Relaxed crystal structures

Nb13N16 (Pm-3n), relaxed in r2SCAN:
{"group": "Pm-3n", "cell": {"a": 8.664}, "sites": [["Nb", "6d", 0.25, 0.5, 0], ["Nb", "8e", 0.25, 0.25, 0.25], ["Nb", "12f", 0.2689, 0, 0], ["N", "2a", 0, 0, 0], ["N", "6b", 0, 0.5, 0.5], ["N", "24k", 0, 0.2504, 0.247]]}

Nb5N6 (P3112), relaxed in r2SCAN:
{"group": "P3_112", "cell": {"a": 5.317, "c": 15.054}, "sites": [["Nb", "3a", 0.4371, 0.5629, "1/3"], ["Nb", "3a", 0.7735, 0.2265, "1/3"], ["Nb", "3b", 0.0984, 0.9016, "5/6"], ["Nb", "3b", 0.4455, 0.5545, "5/6"], ["Nb", "3b", 0.7979, 0.2021, "5/6"], ["N", "6c", 0.1063, 0.2174, 0.4107], ["N", "6c", 0.4452, 0.8929, 0.4186], ["N", "6c", 0.7622, 0.5466, 0.4203]]}

Nb7N9 (P3121), relaxed in r2SCAN:
{"group": "P3_121", "cell": {"a": 9.172, "c": 7.527}, "sites": [["Nb", "3a", 0.1178, 0, "1/3"], ["Nb", "3a", 0.4253, 0, "1/3"], ["Nb", "3a", 0.7978, 0, "1/3"], ["Nb", "6c", 0.4313, 0.3314, 0.3476], ["Nb", "6c", 0.794, 0.3495, 0.3089], ["N", "3b", 0.1068, 0, "5/6"], ["N", "3b", 0.4338, 0, "5/6"], ["N", "3b", 0.7838, 0, "5/6"], ["N", "6c", 0.1164, 0.3361, 0.8415], ["N", "6c", 0.4525, 0.3431, 0.8385], ["N", "6c", 0.7773, 0.3384, 0.8235]]}

Nb11N14 (R3), relaxed in r2SCAN:
{"group": "R3", "cell": {"a": 16.237, "c": 7.521}, "sites": [["Nb", "3a", 0, 0, 0], ["Nb", "9b", 0.9268, 0.7868, -0.01], ["Nb", "9b", 0.1287, 0.417, 0.0153], ["Nb", "9b", 0.8545, 0.5707, 0.0179], ["Nb", "9b", 0.0672, 0.7141, 0.0391], ["Nb", "9b", 0.9208, 0.29, 0.0241], ["Nb", "9b", 0.5693, 0.2094, 0.0213], ["Nb", "9b", 0.4341, 0.8011, -0.0064], ["N", "3a", 0, 0, 0.5164], ["N", "9b", 0.5054, 0.0057, 0.5144], ["N", "9b", 0.0702, 0.2126, 0.5094], ["N", "9b", 0.9319, 0.792, 0.5072], ["N", "9b", 0.1404, 0.4258, 0.5159], ["N", "9b", 0.8588, 0.5691, 0.5156], ["N", "9b", 0.0731, 0.7152, 0.5143], ["N", "9b", 0.9332, 0.2902, 0.5155], ["N", "9b", 0.5787, 0.2161, 0.5189], ["N", "9b", 0.4247, 0.7879, 0.5127]]}

Nb11N14 (P31), relaxed in r2SCAN:
{"group": "P3_1", "cell": {"a": 8.111, "c": 14.941}, "sites": [["Nb", "3a", 0.6653, 0.6644, 0.0069], ["Nb", "3a", 0.7997, 0.0847, 0], ["Nb", "3a", 0.954, 0.5316, -0.0029], ["Nb", "3a", 0.1014, 0.9607, 0.0032], ["Nb", "3a", 0.2371, 0.3795, -0.0095], ["Nb", "3a", -0.0109, 0.3208, 0.1829], ["Nb", "3a", 0.1351, 0.7528, 0.1593], ["Nb", "3a", 0.2723, 0.1835, 0.1603], ["Nb", "3a", 0.4384, 0.6373, 0.1641], ["Nb", "3a", 0.5631, 0.0443, 0.1573], ["Nb", "3a", 0.7051, 0.4802, 0.1674], ["N", "3a", 0.3313, 0, 0.0837], ["N", "3a", 0.4609, 0.4216, 0.0833], ["N", "3a", 0.6154, 0.8578, 0.0809], ["N", "3a", 0.7721, 0.2955, 0.0847], ["N", "3a", 0.902, 0.7191, 0.0849], ["N", "3a", 0.0422, 0.1529, 0.083], ["N", "3a", 0.1815, 0.5599, 0.0865], ["N", "3a", 0.6704, 0.6693, 0.2487], ["N", "3a", 0.8004, 0.0888, 0.2501], ["N", "3a", 0.9467, 0.5251, 0.2447], ["N", "3a", 0.1035, 0.9528, 0.2487], ["N", "3a", 0.2407, 0.3831, 0.2505], ["N", "3a", 0.3747, 0.8164, 0.2468], ["N", "3a", 0.5141, 0.2308, 0.2458]]}

Nb2N (P-31m), relaxed in PBEsol:
{"group": "P-31m", "cell": {"a": 5.267, "c": 4.944}, "sites": [["Nb", "6k", 0.3335, 0, 0.249], ["N", "1a", 0, 0, 0], ["N", "2d", "1/3", "2/3", 0.5]]}

NbN (P-62m), relaxed in PBEsol:
{"group": "P-62m", "cell": {"a": 5.192, "c": 2.89}, "sites": [["Nb", "1a", 0, 0, 0], ["Nb", "2d", "1/3", "2/3", 0.5], ["N", "3f", 0.3918, 0, 0]]}
